Relaxed structures: In0.9375Ga0.0625As/In0.5625Al0.4375As on GaSb(001)

Each layer is strained to the substrate's lattice, and an alloy is one quasirandom cell.

A superlattice of the two layers (Al11As48GaIn36), relaxed in r2SCAN:
96
Lattice="8.6394 0 0 0 8.6394 0 0 0 34.9875" pbc="T T T"
In 8.627 4.338 0.742
In 8.627 8.622 0.708
In 4.332 4.339 0.759
In 4.332 8.622 0.755
As 2.148 0.012 2.238
As 2.155 4.309 2.253
As 6.484 4.332 2.274
As 6.492 8.628 2.259
In 2.156 6.484 3.748
In 2.156 2.157 3.791
In 6.484 2.157 3.765
In 6.485 6.484 3.779
As 4.338 2.157 5.3
As 8.622 2.159 5.308
As 0.007 6.482 5.272
As 4.314 6.483 5.264
In 4.342 4.341 6.798
In 8.618 4.34 6.802
In 4.342 8.62 6.802
In 8.618 8.62 6.805
As 2.16 0.001 8.275
As 2.16 4.319 8.275
As 6.481 4.421 8.363
As 6.48 8.539 8.362
In 2.158 2.159 9.776
In 6.482 2.159 9.776
In 2.158 6.481 9.775
Ga 6.482 6.481 9.776
As 4.42 6.48 11.183
As 8.54 6.486 11.196
As 0.001 2.153 11.284
As 4.319 2.159 11.27
In 4.34 4.341 12.738
In 8.62 4.341 12.747
In 4.339 8.618 12.742
In 8.619 8.617 12.775
As 2.164 4.336 14.237
As 6.46 0.008 14.296
As 6.476 4.311 14.272
As 2.179 8.622 14.261
In 2.186 2.17 15.766
In 6.454 2.17 15.808
In 2.187 6.468 15.786
In 6.454 6.469 15.772
As 8.628 6.494 17.24
As 0.012 2.141 17.266
As 4.334 6.385 17.339
As 4.309 2.251 17.363
Al 4.333 4.333 18.736
In 8.62 4.33 18.723
In 4.336 8.624 18.78
In 8.62 8.623 18.786
As 2.255 4.412 20.099
As 6.38 4.315 20.171
As 6.476 0.006 20.347
As 2.16 8.548 20.275
Al 2.176 6.424 21.543
Al 6.462 6.428 21.54
In 2.175 2.215 21.591
Al 6.462 2.214 21.564
As 4.323 6.374 22.85
As 8.634 6.362 22.822
As 4.44 2.259 22.982
As 8.519 2.268 22.951
Al 4.355 4.355 24.3
Al 8.603 4.354 24.293
In 4.357 8.598 24.312
In 8.595 8.598 24.307
As 2.16 4.323 25.536
As 2.166 0.006 25.75
As 6.479 4.438 25.657
As 6.467 8.536 25.873
In 2.182 2.229 27.163
In 6.461 2.227 27.169
In 2.182 6.419 27.155
Al 6.465 6.424 27.161
As 8.531 6.451 28.512
As 0.003 2.176 28.638
As 4.436 6.353 28.598
As 4.321 2.278 28.724
In 4.36 8.597 30.049
Al 4.358 4.357 30.087
In 8.599 4.357 30.098
In 8.596 8.592 30.055
As 2.263 4.445 31.436
As 2.161 8.521 31.502
As 6.373 4.326 31.57
As 6.475 8.636 31.634
In 2.179 2.179 32.837
Al 6.459 2.176 32.885
Al 2.18 6.465 32.867
Al 6.459 6.466 32.893
As 0.006 6.463 34.142
As 8.547 2.175 34.214
As 4.314 6.483 34.19
As 4.412 2.157 34.262
